Relaxed crystal structures

Mg4Pt2Cd (R-3m), relaxed in r2SCAN:
{"group": "R-3m", "cell": {"a": 4.561, "c": 21.442}, "sites": [["Mg", "6c", 0, 0, 0.1335], ["Mg", "6c", 0, 0, 0.3912], ["Pt", "6c", 0, 0, 0.2575], ["Cd", "3a", 0, 0, 0]]}

MgPt2Zn4 (P42/mnm), relaxed in r2SCAN:
{"group": "P4_2/mnm", "cell": {"a": 7.123, "c": 4.372}, "sites": [["Mg", "2a", 0, 0, 0], ["Pt", "4f", 0.2729, 0.2729, 0], ["Zn", "8i", 0.1357, 0.611, 0]]}

AcPt2In4 (Pnma), relaxed in r2SCAN:
{"group": "Pnma", "cell": {"a": 18.778, "b": 4.64, "c": 7.365}, "sites": [["Ac", "4c", 0.1388, 0.25, 0.0255], ["Pt", "4c", 0.2189, 0.25, 0.5372], ["Pt", "4c", 0.4608, 0.25, 0.7518], ["In", "4c", 0.0716, 0.25, 0.4991], ["In", "4c", 0.3065, 0.25, 0.2337], ["In", "4c", 0.3153, 0.25, 0.8347], ["In", "4c", 0.4657, 0.25, 0.3346]]}

AcPt2In4 (Pnma), relaxed in PBEsol:
{"group": "Pnma", "cell": {"a": 18.619, "b": 4.617, "c": 7.264}, "sites": [["Ac", "4c", 0.1394, 0.25, 0.0249], ["Pt", "4c", 0.2188, 0.25, 0.535], ["Pt", "4c", 0.4602, 0.25, 0.7481], ["In", "4c", 0.0712, 0.25, 0.4995], ["In", "4c", 0.3078, 0.25, 0.2325], ["In", "4c", 0.315, 0.25, 0.8317], ["In", "4c", 0.4656, 0.25, 0.3381]]}

Pt2AuZn4 (Cmmm), relaxed in r2SCAN:
{"group": "Cmmm", "cell": {"a": 5.696, "b": 8.853, "c": 4.392}, "sites": [["Pt", "4i", 0, 0.2594, 0], ["Au", "2c", 0.5, 0, 0.5], ["Zn", "4f", 0.25, 0.25, 0.5], ["Zn", "4g", 0.223, 0, 0]]}

Pt2AuZn4 (R-3m), relaxed in r2SCAN:
{"group": "R-3m", "cell": {"a": 4.316, "c": 20.423}, "sites": [["Zn", "6c", 0, 0, 0.1321], ["Zn", "6c", 0, 0, 0.3917], ["Pt", "6c", 0, 0, 0.2551], ["Au", "3a", 0, 0, 0]]}

Pt2AgCd4 (R-3m), relaxed in r2SCAN:
{"group": "R-3m", "cell": {"a": 4.622, "c": 21.937}, "sites": [["Cd", "6c", 0, 0, 0.1307], ["Cd", "6c", 0, 0, 0.3855], ["Pt", "6c", 0, 0, 0.2554], ["Ag", "3a", 0, 0, 0]]}

AcPt2Zn4 (P42/mnm), relaxed in r2SCAN:
{"group": "P4_2/mnm", "cell": {"a": 7.807, "c": 4.184}, "sites": [["Ac", "2a", 0, 0, 0], ["Pt", "4f", 0.2797, 0.2797, 0], ["Zn", "8i", 0.1491, 0.5882, 0]]}
